Relaxed surfaces of PAs (Pnma)

Miller indices refer to the conventional cell with roughly a = 6.0 Å, b = 3.5 Å, c = 8.8 Å. A slab's termination, or an adsorbate's site, needn't be the most stable one. Unless it was free, the lattice is the bulk crystal's, which may come from another functional.

A (001) slab (8 As and 8 P atoms), relaxed in r2SCAN+rVV10:
16
Lattice="3.4283 0 0 0 5.9114 0 0 0 29.6309" pbc="T T F"
As 2.571 0.506 6.923
P 0.857 3.436 7.06
P 2.571 2.479 8.223
As 0.857 5.41 8.364
As 0.857 2.455 11.703
P 2.571 5.426 11.852
P 0.857 0.481 13.005
As 2.571 3.452 13.154
As 2.571 0.497 16.476
P 0.857 3.437 16.626
P 2.571 2.471 17.779
As 0.857 5.411 17.928
As 0.857 2.454 21.267
P 2.571 5.435 21.408
P 0.857 0.48 22.571
As 2.571 3.462 22.708
